Relaxed structures from a DFT study of an ordered monolayer of the thiol C12H26S (R-SH → RS* + H*, R = dodecyl, H* on a surface anion) on bare wurtzite ZnO(10-10)

They can include metastable forms, forms that only their symmetry keeps from distorting, and reference structures, such as a clean host or a free molecule. Many lattices were held, and may come from another functional. Learned potentials proposed many of the starting structures, and made any amorphous part.

A slab (36 C, 78 H, 32 O, 3 S and 32 Zn atoms), relaxed in rev-vdW-DF2 with the first 32 atoms held:
181
Lattice="12.9026 0 0 0 5.1962 0 0 0 48" pbc="T T F"
O 1.611 1.972 1
O 4.837 1.972 1
O 8.062 1.972 1
O 11.288 1.972 1
Zn 1.607 0.163 1.344
Zn 4.833 0.163 1.344
Zn 8.059 0.163 1.344
Zn 11.284 0.163 1.344
Zn 3.224 2.578 1.815
Zn 6.45 2.578 1.815
Zn 9.675 2.578 1.815
Zn 12.901 2.578 1.815
O 3.22 4.541 1.964
O 6.446 4.541 1.964
O 9.671 4.541 1.964
O 12.897 4.541 1.964
O 0.003 1.941 3.765
O 3.228 1.941 3.765
O 6.454 1.941 3.765
O 9.68 1.941 3.765
Zn -0.001 5.179 3.878
Zn 3.225 5.179 3.878
Zn 6.45 5.179 3.878
Zn 9.676 5.179 3.878
Zn 1.616 2.556 4.675
Zn 4.841 2.556 4.675
Zn 8.067 2.556 4.675
Zn 11.293 2.556 4.675
O 1.612 4.53 4.758
O 4.838 4.53 4.758
O 8.064 4.53 4.758
O 11.289 4.53 4.758
O 1.581 1.939 6.586
O 4.866 1.942 6.566
O 8.064 1.957 6.616
O 11.296 1.956 6.627
Zn 4.833 5.166 6.639
Zn 8.074 5.172 6.634
Zn 1.606 5.152 6.659
Zn 11.312 5.166 6.652
Zn 3.227 2.535 7.515
Zn 6.435 2.539 7.599
Zn 9.68 2.542 7.613
O 3.242 4.521 7.581
O 6.462 4.533 7.596
O 9.678 4.538 7.607
O 12.897 4.535 7.631
Zn 0.013 2.539 7.656
O 3.278 1.892 9.343
Zn 6.451 5.195 9.414
Zn 9.715 5.178 9.448
O 9.646 1.95 9.532
O 6.376 1.962 9.505
Zn 0.121 5.138 9.535
Zn 3.13 5.14 9.471
O 0.058 1.935 9.569
O 11.302 4.415 10.393
O 8.078 4.474 10.419
Zn 1.736 2.561 10.522
O 1.645 4.491 10.468
O 4.887 4.49 10.461
Zn 4.748 2.428 10.605
Zn 11.34 2.416 10.62
Zn 8.047 2.452 10.605
H 11.248 4.904 11.284
H 7.949 4.952 11.293
H 4.948 4.881 11.36
S 7.018 1.463 12.374
S 3.159 2.056 12.36
S 10.901 1.286 12.539
H 3.461 4.464 12.643
H 0.371 0.982 13.077
C 3.245 3.626 13.321
C 12.375 1.306 13.63
H 0.106 3.375 13.564
H 9.039 3.38 13.633
H 2.23 3.815 13.704
H 8.676 0.936 14.023
C 7.826 1.632 14.008
H 5.227 3.2 14.071
C 12.59 2.66 14.3
H 12.164 0.54 14.396
C 8.303 3.03 14.382
H 7.459 3.743 14.366
H 4.886 0.415 14.483
C 4.251 3.543 14.465
H 11.61 3.073 14.602
H 7.076 1.275 14.734
H 1.569 2.123 15.248
H 3.92 2.771 15.184
C 4.425 4.888 15.182
H 3.43 0.112 15.427
C 0.587 2.551 15.532
H 1.294 4.601 15.582
H 10.185 4.764 15.586
H 9.798 2.271 15.742
C 8.953 2.987 15.769
H 0.134 1.826 16.236
H 6.247 4.347 16.227
C 0.788 3.882 16.254
C 9.449 4.333 16.295
H 8.608 5.051 16.329
H 5.943 1.647 16.483
H 8.23 2.564 16.495
H 12.702 4.326 16.478
C 5.257 4.786 16.462
C 5.457 0.93 17.172
H 4.774 4.073 17.158
H 2.554 3.259 17.341
H 4.468 1.372 17.407
H 2.385 0.56 17.571
H 11.289 0.814 17.592
C 1.582 3.749 17.552
H 10.926 3.51 17.651
C 10.074 4.218 17.686
H 7.256 0.354 18.229
H 1.046 3.065 18.24
C 10.541 0.355 18.269
H 9.689 1.062 18.296
C 1.829 5.084 18.251
H 0.859 0.388 18.44
H 7.041 2.855 18.429
H 9.337 3.759 18.375
C 6.28 0.827 18.457
C 6.522 2.176 19.134
H 5.774 0.144 19.166
H 5.548 2.659 19.35
H 3.549 4.421 19.386
H 3.443 1.738 19.572
H 12.342 2.021 19.608
H 11.993 4.717 19.645
C 2.59 4.946 19.569
C 11.136 0.223 19.671
H 8.301 1.58 20.215
C 2.868 1.085 20.256
C 11.586 1.555 20.271
H 10.731 2.258 20.287
H 2.017 4.291 20.255
H 10.389 4.95 20.341
H 1.911 1.611 20.438
C 7.331 2.073 20.427
H 8.119 4.088 20.387
H 6.805 1.405 21.136
C 7.586 3.423 21.095
H 6.617 3.921 21.297
H 4.573 0.393 21.395
C 3.624 0.937 21.575
H 4.524 2.905 21.58
H 0.494 3.2 21.624
H 0.105 0.706 21.665
C 12.162 1.421 21.681
H 9.351 2.825 22.2
H 9.191 0.133 22.337
H 3.039 0.295 22.262
H 11.4 0.969 22.346
C 3.928 2.268 22.262
C 12.627 2.747 22.282
H 11.784 3.464 22.29
H 2.982 2.816 22.434
C 8.383 3.326 22.397
C 8.642 4.685 23.048
H 7.845 2.673 23.111
H 7.676 5.194 23.227
H 5.617 1.564 23.411
C 4.673 2.113 23.589
H 5.562 4.104 23.601
H 1.132 1.889 23.681
C 0.29 2.605 23.696
H 1.529 4.4 23.661
H 10.388 4.082 24.21
H 4.077 1.475 24.269
H 12.423 2.152 24.35
C 4.973 3.45 24.264
C 0.753 3.934 24.291
C 9.417 4.582 24.36
H 12.821 4.651 24.364
H 4.042 3.986 24.511
H 9.615 0.379 24.795
H 8.854 3.995 25.105
H 5.543 3.317 25.198
H 1.175 3.804 25.3

A slab (36 C, 78 H, 32 O, 3 S and 32 Zn atoms), relaxed in rev-vdW-DF2 with the first 32 atoms held:
181
Lattice="-6.4513 5.1962 0 -6.4513 -5.1962 0 0 0 48" pbc="T T F"
O -8.066 -3.225 1
O -4.84 -3.225 1
O -8.066 1.972 1
O -4.84 1.971 1
Zn -11.295 0.163 1.344
Zn -8.07 0.163 1.344
Zn -4.844 0.163 1.344
Zn -1.618 0.163 1.344
Zn -6.453 -2.618 1.815
Zn -9.678 2.578 1.815
Zn -6.453 2.578 1.815
Zn -3.227 2.578 1.815
O -9.682 -0.655 1.964
O -6.457 -0.655 1.964
O -3.231 -0.655 1.964
O -6.457 4.541 1.964
O -6.449 -3.255 3.765
O -9.674 1.941 3.765
O -6.449 1.941 3.765
O -3.223 1.941 3.765
Zn -9.678 -0.017 3.878
Zn -6.452 -0.017 3.878
Zn -3.227 -0.017 3.878
Zn -6.452 5.179 3.878
Zn -8.061 -2.64 4.675
Zn -4.836 -2.64 4.675
Zn -8.061 2.556 4.675
Zn -4.836 2.556 4.675
O -11.29 -0.666 4.758
O -8.065 -0.666 4.758
O -4.839 -0.666 4.758
O -1.613 -0.666 4.758
O -8.059 -3.254 6.6
O -4.838 -3.239 6.62
Zn -11.287 -0.022 6.643
Zn -8.061 -0.034 6.642
Zn -4.845 -0.041 6.642
O -8.042 1.947 6.598
O -4.846 1.936 6.564
Zn -1.618 -0.042 6.655
Zn -6.463 -2.698 7.637
O -9.674 -0.671 7.603
O -6.455 -0.703 7.595
O -3.244 -0.677 7.594
Zn -9.653 2.536 7.596
Zn -3.247 2.521 7.567
Zn -6.423 2.575 7.583
O -6.437 4.569 7.62
Zn -6.441 0.016 9.397
O -3.296 1.922 9.422
O -6.345 1.955 9.441
Zn -9.69 -0.06 9.456
Zn -3.152 -0.046 9.474
O -9.611 1.907 9.489
Zn -6.538 5.119 9.532
O -6.486 -3.254 9.582
O -8.04 -0.749 10.403
O -4.865 -0.729 10.438
O -1.647 -0.694 10.443
Zn -4.788 -2.778 10.54
O -11.293 -0.724 10.489
Zn -8.004 2.593 10.548
Zn -8.159 -2.823 10.572
Zn -4.818 2.428 10.752
H -7.931 -0.268 11.27
H -4.892 -0.363 11.351
H -11.298 -0.211 11.354
S -6.85 1.469 12.213
S -3.063 1.954 12.432
S -10.834 1.55 12.592
H -6.433 -2.373 12.965
H -9.158 -0.891 13.013
H -2.165 -1.564 13.479
C -5.694 -2.865 13.619
C -9.298 -1.823 13.586
H -6.935 4.156 13.634
C -7.242 2.021 13.908
H -4.551 -1.08 14.048
H -8.36 -2.038 14.118
C -7.69 3.468 14.058
H -4.882 3.911 14.08
H -6.229 -3.669 14.153
H -8.033 1.351 14.281
H -6.334 1.834 14.507
C -5.104 -1.863 14.604
C -10.42 -1.62 14.602
H -6.878 -0.657 14.84
H -9.627 0.322 15.095
H -4.205 2.619 15.103
H -4.357 -2.379 15.236
H -2.833 0.233 15.372
C -6.175 -1.218 15.482
H -1.139 0.702 15.506
C -7.914 3.756 15.544
C -9.988 -0.572 15.639
C -1.888 -0.017 15.89
H -8.679 3.053 15.931
H -6.771 -2.013 15.974
H -11.915 0.32 16.066
H -5.025 0.518 16.059
H -6.987 3.516 16.1
H -9.123 -0.964 16.204
C -5.619 -0.279 16.548
C -11.069 -0.125 16.624
H -7.425 0.892 16.76
H -10.047 1.721 17.107
H -11.481 -1.003 17.16
H -4.911 -0.833 17.196
C -2.038 0.163 17.4
C -6.709 0.354 17.409
H -3.375 1.866 17.36
H -8.116 -2.903 17.473
C -10.541 0.888 17.646
H -2.795 -0.552 17.777
C -2.422 1.572 17.839
H -7.293 -0.448 17.903
H -1.088 -0.124 17.892
H -5.936 -3.225 17.971
H -5.58 2.108 17.968
H -9.748 0.412 18.251
C -6.168 1.312 18.467
C -5.158 -3.73 18.576
H -7.969 2.493 18.666
H -5.673 -4.556 19.106
H -4.045 -1.942 19.081
H -5.456 0.774 19.122
C -7.258 1.955 19.321
H -10.33 -1.791 19.358
C -2.548 1.7 19.355
H -8.617 -1.37 19.475
C -4.597 -2.747 19.606
H -3.306 0.978 19.717
H -8.045 -3.8 19.827
C -9.376 -2.095 19.83
H -7.846 1.16 19.821
H -6.398 -1.576 19.881
H -6.137 3.72 19.87
H -10.299 1.931 20.232
C -6.709 2.916 20.374
C -5.661 -2.117 20.507
H -2.071 -1.127 20.607
H -6.228 -2.918 21.02
H -4.488 -0.381 21.041
H -5.981 2.382 21.016
C -7.792 3.542 21.249
C -9.501 -1.99 21.348
H -10.83 -0.284 21.359
H -9.118 0.133 21.502
C -5.081 -1.164 21.553
H -3.807 2.478 21.699
H -8.547 -2.299 21.815
C -9.881 -0.596 21.838
H -6.835 0.082 21.801
H -0.264 0.142 21.787
H -8.362 2.736 21.754
H -4.366 -1.716 22.189
C -7.247 4.51 22.298
C -6.133 -0.493 22.437
H -2.638 0.396 22.577
H -6.744 -1.269 22.938
H -6.485 3.995 22.914
H -4.894 1.185 22.999
C -1.881 -0.107 23.203
C -10.027 -0.502 23.357
H -11.345 1.235 23.367
C -5.535 0.435 23.497
H -9.62 1.631 23.538
H -10.795 -1.224 23.694
H -2.408 -0.937 23.711
H -7.26 1.752 23.705
H -7.292 -3.47 23.769
H -9.082 -0.82 23.834
C -10.398 0.905 23.824
H -4.863 -0.149 24.153
C -1.348 0.872 24.248
C -6.589 1.15 24.34
H -7.214 0.431 24.894
H -0.618 0.386 24.915
H -10.517 0.958 24.918
H -2.161 1.277 24.872
H -6.127 1.828 25.076

A slab (32 O and 32 Zn atoms), relaxed in rev-vdW-DF2 with the first 32 atoms held:
64
Lattice="-6.4513 5.1962 0 -6.4513 -5.1962 0 0 0 48" pbc="T T F"
O -8.066 -3.225 1
O -4.84 -3.225 1
O -8.066 1.972 1
O -4.84 1.972 1
Zn -11.295 0.163 1.344
Zn -8.07 0.163 1.344
Zn -4.844 0.163 1.344
Zn -1.618 0.163 1.344
Zn -6.453 -2.618 1.815
Zn -9.678 2.578 1.815
Zn -6.453 2.578 1.815
Zn -3.227 2.578 1.815
O -9.682 -0.655 1.964
O -6.457 -0.655 1.964
O -3.231 -0.655 1.964
O -6.457 4.541 1.964
O -6.449 -3.255 3.765
O -9.674 1.941 3.765
O -6.449 1.941 3.765
O -3.223 1.941 3.765
Zn -9.678 -0.017 3.878
Zn -6.452 -0.017 3.878
Zn -3.227 -0.017 3.878
Zn -6.452 5.179 3.878
Zn -8.061 -2.64 4.675
Zn -4.836 -2.64 4.675
Zn -8.061 2.556 4.675
Zn -4.836 2.556 4.675
O -11.29 -0.666 4.758
O -8.065 -0.666 4.758
O -4.839 -0.666 4.758
O -1.613 -0.666 4.758
O -8.064 -3.266 6.585
O -4.838 -3.267 6.586
O -8.064 1.931 6.586
O -4.838 1.931 6.586
Zn -11.289 -0.059 6.675
Zn -8.063 -0.057 6.674
Zn -4.838 -0.057 6.675
Zn -1.612 -0.058 6.674
Zn -6.451 -2.635 7.514
Zn -9.677 2.562 7.515
Zn -6.451 2.562 7.515
Zn -3.225 2.561 7.515
O -9.676 -0.66 7.632
O -6.451 -0.661 7.632
O -3.225 -0.661 7.632
O -6.451 4.536 7.633
O -6.452 -3.272 9.447
O -9.676 1.924 9.446
O -6.451 1.921 9.446
O -3.226 1.922 9.446
Zn -6.451 -0.053 9.608
Zn -3.226 -0.052 9.607
Zn -9.676 -0.049 9.607
Zn -6.452 5.148 9.609
Zn -8.066 -2.463 10.132
Zn -4.838 -2.465 10.132
Zn -8.062 2.732 10.131
Zn -4.839 2.733 10.129
O -11.289 -0.639 10.481
O -8.064 -0.639 10.482
O -4.838 -0.64 10.483
O -1.613 -0.639 10.482

A slab (36 C, 78 H, 32 O, 3 S and 32 Zn atoms), relaxed in rev-vdW-DF2 with the first 32 atoms held:
181
Lattice="12.9026 0 0 0 5.1962 0 0 0 48" pbc="T T F"
O 1.611 1.972 1
O 4.837 1.972 1
O 8.062 1.972 1
O 11.288 1.972 1
Zn 1.607 0.163 1.344
Zn 4.833 0.163 1.344
Zn 8.059 0.163 1.344
Zn 11.284 0.163 1.344
Zn 3.224 2.578 1.815
Zn 6.45 2.578 1.815
Zn 9.675 2.578 1.815
Zn 12.901 2.578 1.815
O 3.22 4.541 1.964
O 6.446 4.541 1.964
O 9.671 4.541 1.964
O 12.897 4.541 1.964
O 0.003 1.941 3.765
O 3.228 1.941 3.765
O 6.454 1.941 3.765
O 9.68 1.941 3.765
Zn -0.001 5.179 3.878
Zn 3.225 5.179 3.878
Zn 6.45 5.179 3.878
Zn 9.676 5.179 3.878
Zn 1.616 2.556 4.675
Zn 4.841 2.556 4.675
Zn 8.067 2.556 4.675
Zn 11.293 2.556 4.675
O 1.612 4.53 4.758
O 4.838 4.53 4.758
O 8.064 4.53 4.758
O 11.289 4.53 4.758
O 1.584 1.938 6.595
O 4.843 1.935 6.557
O 8.064 1.955 6.607
O 11.31 1.956 6.626
Zn 4.823 5.159 6.641
Zn 8.064 5.171 6.634
Zn 11.323 5.165 6.649
Zn 1.603 5.148 6.662
Zn 3.224 2.524 7.551
Zn 6.419 2.536 7.563
Zn 9.688 2.544 7.588
O 3.237 4.513 7.589
O 6.455 4.529 7.6
O 9.678 4.537 7.589
O 12.896 4.532 7.647
Zn 0.019 2.533 7.677
O 3.303 1.884 9.38
O 6.351 1.948 9.45
Zn 6.416 5.186 9.423
Zn 9.73 5.182 9.42
O 9.654 1.956 9.505
Zn 3.122 5.132 9.479
O 0.056 1.928 9.596
Zn 0.119 5.127 9.559
O 11.287 4.421 10.411
O 8.075 4.515 10.407
Zn 8.011 2.428 10.488
O 1.646 4.47 10.482
O 4.874 4.471 10.495
Zn 11.332 2.414 10.644
Zn 1.755 2.543 10.555
Zn 4.794 2.402 10.676
H 8.07 4.922 11.309
H 11.204 4.915 11.297
H 4.841 4.886 11.384
S 3.154 1.948 12.389
S 7.122 1.811 12.479
S 10.813 1.313 12.565
H 8.674 3.627 12.944
H 3.629 4.303 12.872
H 0.278 0.915 13.099
C 7.815 3.199 13.488
C 3.279 3.444 13.464
H 7.042 3.985 13.562
C 12.284 1.216 13.667
H 0.058 3.268 13.765
H 2.253 3.699 13.772
H 12.045 0.397 14.369
C 12.52 2.509 14.441
H 5.12 2.735 14.356
C 4.176 3.211 14.678
H 9.078 2.021 14.772
H 11.545 2.918 14.766
H 5.09 5.175 14.768
C 8.303 2.801 14.871
H 9.627 4.503 14.897
H 1.468 1.842 15.368
H 3.688 2.49 15.36
C 4.482 4.518 15.421
H 7.477 2.364 15.464
C 8.871 4.041 15.564
H 3.539 5.071 15.605
C 0.506 2.3 15.67
H 8.071 4.801 15.666
H 1.327 4.301 15.807
H 0.018 1.564 16.341
C 0.762 3.593 16.444
H 6.117 3.695 16.582
H 12.696 4.087 16.654
H 6.257 0.992 16.792
H 10.331 3.064 16.836
C 5.206 4.299 16.752
H 10.733 0.367 16.875
C 9.499 3.789 16.931
H 4.566 3.693 17.423
C 5.592 0.404 17.456
H 9.162 0.602 17.646
H 4.688 1.03 17.603
H 2.446 2.823 17.575
H 8.758 3.314 17.604
C 10.005 5.084 17.562
H 2.471 0.128 17.813
C 1.51 3.387 17.762
H 0.903 2.745 18.431
C 1.837 4.7 18.472
H 0.903 0.08 18.623
H 7.174 4.743 18.662
C 6.284 0.19 18.803
H 7.391 2.048 18.807
H 11.806 1.535 18.877
H 11.516 4.221 18.855
C 10.648 4.905 18.934
C 6.706 1.495 19.479
H 5.61 4.823 19.478
C 11.088 1.032 19.556
H 10.215 1.712 19.621
H 5.82 2.149 19.604
H 9.931 4.402 19.614
H 3.452 3.908 19.68
H 3.56 1.223 19.824
C 2.536 4.515 19.819
C 2.897 0.641 20.494
H 1.885 3.923 20.492
H 1.981 1.253 20.615
H 8.265 0.639 20.716
C 7.383 1.298 20.836
H 8.516 3.139 20.81
H 12.593 0.207 20.875
C 11.716 0.88 20.939
H 12.862 2.71 20.884
H 6.695 0.759 21.516
C 7.814 2.612 21.486
H 10.997 0.373 21.613
C 12.138 2.21 21.558
H 11.263 2.886 21.61
H 6.934 3.281 21.578
H 4.468 5.023 21.741
H 4.673 2.333 21.821
C 3.573 0.471 21.853
C 3.977 1.797 22.496
H 2.894 5.121 22.537
H 3.087 2.449 22.586
H 9.344 1.774 22.773
H 9.631 4.263 22.816
H 0.732 1.395 22.894
C 12.759 2.071 22.947
C 8.466 2.444 22.858
H 0.983 3.907 22.85
H 7.76 1.933 23.541
C 0.286 3.408 23.55
C 8.898 3.771 23.483
H 8.028 4.453 23.526
H 12.037 1.575 23.626
H 12.311 4.076 23.626
H 5.507 0.97 23.78
H 5.762 3.502 23.823
C 4.63 1.639 23.87
H 3.927 1.121 24.549
C 5.056 2.972 24.484
H 4.188 3.635 24.635
H 1.842 2.619 24.858
H 10.374 2.948 24.863
C 0.949 3.263 24.918
C 9.496 3.614 24.88
H 1.265 4.238 25.324
H 9.816 4.582 25.297
H 5.548 2.835 25.46
H 0.259 2.806 25.646
H 8.761 3.175 25.575

A slab (24 C, 52 H, 24 O, 2 S and 24 Zn atoms), relaxed in rev-vdW-DF2 with the first 24 atoms held:
126
Lattice="9.677 0 0 0 5.1962 0 0 0 48" pbc="T T F"
O 1.611 1.972 1
O 4.837 1.972 1
O 8.062 1.972 1
Zn 1.607 0.163 1.344
Zn 4.833 0.163 1.344
Zn 8.059 0.163 1.344
Zn 3.224 2.578 1.815
Zn 6.45 2.578 1.815
Zn 9.676 2.578 1.815
O 3.22 4.541 1.964
O 6.446 4.541 1.964
O 9.671 4.541 1.964
O 0.003 1.941 3.765
O 3.228 1.941 3.765
O 6.454 1.941 3.765
Zn -0.001 5.179 3.878
Zn 3.225 5.179 3.878
Zn 6.45 5.179 3.878
Zn 1.616 2.556 4.675
Zn 4.841 2.556 4.675
Zn 8.067 2.556 4.675
O 1.612 4.53 4.758
O 4.838 4.53 4.758
O 8.064 4.53 4.758
O 1.561 1.933 6.58
O 4.889 1.941 6.569
O 8.073 1.956 6.632
Zn 4.854 5.164 6.643
Zn 1.586 5.146 6.654
Zn 8.084 5.164 6.656
Zn 3.223 2.529 7.462
O 3.237 4.509 7.542
Zn 6.454 2.546 7.612
O 6.46 4.543 7.641
Zn 0.006 2.534 7.669
O 9.664 4.533 7.654
O 3.265 1.861 9.281
Zn 3.107 5.108 9.424
Zn 6.481 0.004 9.472
O 6.403 1.975 9.546
O 0.026 1.931 9.587
Zn 0.123 5.131 9.564
O 4.851 4.502 10.444
Zn 4.737 2.446 10.509
Zn 1.752 2.498 10.493
O 1.655 4.427 10.461
O 8.072 4.495 10.474
Zn 8.059 2.452 10.619
H 4.758 4.862 11.354
H 8.1 4.963 11.364
S 3.302 1.827 12.253
S 7.79 1.559 12.676
H 0.148 2.92 12.817
H 2.695 4.054 12.968
H 5.151 4.15 13.374
C 3.191 3.204 13.467
C 9.188 2.397 13.552
H 0.133 1.615 14.019
C 4.496 3.648 14.115
H 8.005 4.117 14.105
H 2.506 2.826 14.244
H 5.069 2.777 14.48
H 0.73 4.693 14.501
C 8.683 3.392 14.592
H 3.498 0.204 14.885
H 5.945 0.657 15.153
H 8.08 2.854 15.348
C 0.153 4.143 15.271
C 4.176 4.61 15.264
H 0.859 3.419 15.72
C 5.386 0.079 15.915
H 8.641 0.637 15.922
H 3.601 4.062 16.037
H 1.401 1.244 16.207
H 6.086 4.505 16.291
C 9.369 5.119 16.353
H 4.209 1.718 16.691
H 6.608 2.395 16.939
C 0.851 0.687 16.993
C 4.965 0.997 17.063
H 8.82 4.564 17.138
H 1.583 5.165 17.41
C 6.112 1.771 17.709
H 9.352 2.371 17.679
H 4.446 0.397 17.838
H 2.11 2.989 17.93
H 6.884 1.066 18.071
C 0.413 1.656 18.09
H 4.849 3.336 18.507
C 1.574 2.425 18.719
H 7.211 4.148 18.705
H 9.555 1.093 18.88
C 5.652 2.66 18.863
H 2.313 1.709 19.128
H 0.4 4.106 19.414
C 6.774 3.492 19.483
H 5.187 2.029 19.647
H 2.831 4.723 19.672
H 7.594 2.826 19.81
C 1.136 3.388 19.822
H 5.474 4.993 20.34
H 7.808 0.7 20.484
C 2.299 4.148 20.457
H 0.599 2.821 20.608
C 6.312 4.346 20.663
H 3.039 3.426 20.852
H 1.14 0.633 21.181
C 7.42 0.013 21.263
H 3.577 1.214 21.428
H 5.896 3.686 21.45
H 8.275 4.568 21.552
C 1.87 5.097 21.576
C 3.045 0.643 22.213
H 6.109 1.462 22.187
H 8.473 2.396 22.291
H 1.332 4.525 22.357
C 6.969 0.829 22.474
H 3.775 5.102 22.596
H 1.891 2.328 22.981
C 8.083 1.7 23.053
H 6.591 0.139 23.253
C 2.624 1.586 23.339
H 8.928 1.084 23.401
H 3.485 2.135 23.753
H 7.731 2.302 23.906
H 2.153 1.029 24.166

A slab (24 C, 52 H, 24 O, 2 S and 24 Zn atoms), relaxed in rev-vdW-DF2 with the first 24 atoms held:
126
Lattice="-6.4513 5.1962 0 -3.2257 -5.1962 0 0 0 48" pbc="T T F"
O -4.84 -3.225 1
O -8.066 1.972 1
O -4.84 1.972 1
Zn -8.07 0.163 1.344
Zn -4.844 0.163 1.344
Zn -1.618 0.163 1.344
Zn -3.227 -2.618 1.815
Zn -6.453 2.578 1.815
Zn -3.227 2.578 1.815
O -6.457 -0.655 1.964
O -3.231 -0.655 1.964
O -6.457 4.541 1.964
O -3.223 -3.256 3.765
O -6.449 1.941 3.765
O -3.223 1.941 3.765
Zn -6.452 -0.017 3.878
Zn -3.227 -0.017 3.878
Zn -6.452 5.179 3.878
Zn -4.836 -2.64 4.675
Zn -8.061 2.556 4.675
Zn -4.836 2.556 4.675
O -8.065 -0.666 4.758
O -4.839 -0.666 4.758
O -1.613 -0.666 4.758
O -4.864 -3.243 6.575
Zn -4.844 -0.01 6.642
Zn -1.618 -0.023 6.639
O -8.038 1.92 6.58
O -4.835 1.972 6.631
Zn -8.068 -0.067 6.659
Zn -3.219 -2.646 7.494
O -3.231 -0.653 7.609
O -6.433 -0.631 7.633
Zn -3.212 2.573 7.617
O -6.48 4.491 7.567
Zn -6.466 2.503 7.653
O -3.238 -3.299 9.324
Zn -6.385 5.107 9.433
Zn -6.538 -0.03 9.537
Zn -3.25 -0.01 9.451
O -3.166 1.942 9.51
O -6.494 1.965 9.601
O -8.097 -0.672 10.427
Zn -4.773 -2.772 10.529
O -4.844 -0.733 10.458
O -1.636 -0.747 10.456
Zn -8.184 2.385 10.542
Zn -4.814 2.618 10.607
H -4.851 -0.263 11.345
H -1.53 -0.333 11.344
S -3.325 -3.539 12.231
S -4.299 1.514 12.518
H -7.785 -0.771 13.282
H -2.863 -0.711 13.338
H -6.287 2.602 13.412
H -4.835 -2.322 13.619
C -3.786 -2.629 13.762
C -5.261 2.438 13.783
C -7.83 -1.435 14.167
C -2.937 -1.436 14.168
H -1.911 -1.761 14.421
H -6.784 -1.634 14.471
H -3.774 -3.387 14.561
H -5.337 1.78 14.664
H -7.745 1.236 15.031
H -6.36 4.728 14.987
H -4.633 -0.471 15.072
H -2.79 1.219 15.075
C -8.566 -0.746 15.318
C -3.604 -0.756 15.369
C -7.845 0.494 15.846
C -2.888 0.484 15.895
H -6.812 0.217 16.134
H -5.472 3.731 16.15
H -3.715 -1.49 16.19
H -1.859 0.219 16.206
H -3.129 -3.787 16.761
H -6.08 -2.073 16.799
H -4.664 1.361 16.764
H -7.719 3.116 16.804
C -8.547 1.13 17.046
C -3.628 1.12 17.073
C -7.836 2.362 17.605
C -2.962 2.383 17.615
H -8.652 0.374 17.848
H -5.158 -3.056 17.945
H -3.725 0.378 17.889
H -6.808 2.084 17.914
H -4.75 3.276 18.44
H -3.147 -1.937 18.476
H -6.148 -0.186 18.555
H -1.301 -0.215 18.562
C -6.953 -2.183 18.778
C -2.119 -2.207 18.79
C -1.432 -0.968 19.364
C -6.277 -0.941 19.355
H -2.239 -2.964 19.59
H -3.858 2.261 19.58
H -5.255 -1.206 19.689
H -6.862 3.96 19.698
H -8.065 -0.052 20.184
H -3.22 -0.077 20.189
H -4.623 -3.538 20.324
H -6.234 1.675 20.333
C -7.046 -0.324 20.522
C -2.2 -0.342 20.529
C -6.369 0.908 21.121
C -1.529 0.898 21.118
H -7.182 -1.085 21.314
H -2.334 -1.098 21.327
H -3.735 -4.56 21.461
H -5.35 0.637 21.459
H -8.157 1.792 21.949
H -3.325 1.775 21.935
H -4.723 -1.667 22.107
H -6.313 3.528 22.134
C -7.143 1.517 22.292
C -2.309 1.511 22.282
C -4.86 -2.448 22.874
C -6.456 2.742 22.894
H -7.284 0.745 23.072
H -2.446 0.746 23.069
H -3.863 -2.694 23.276
H -5.461 2.483 23.293
H -5.453 -2.012 23.694
H -7.045 3.176 23.718
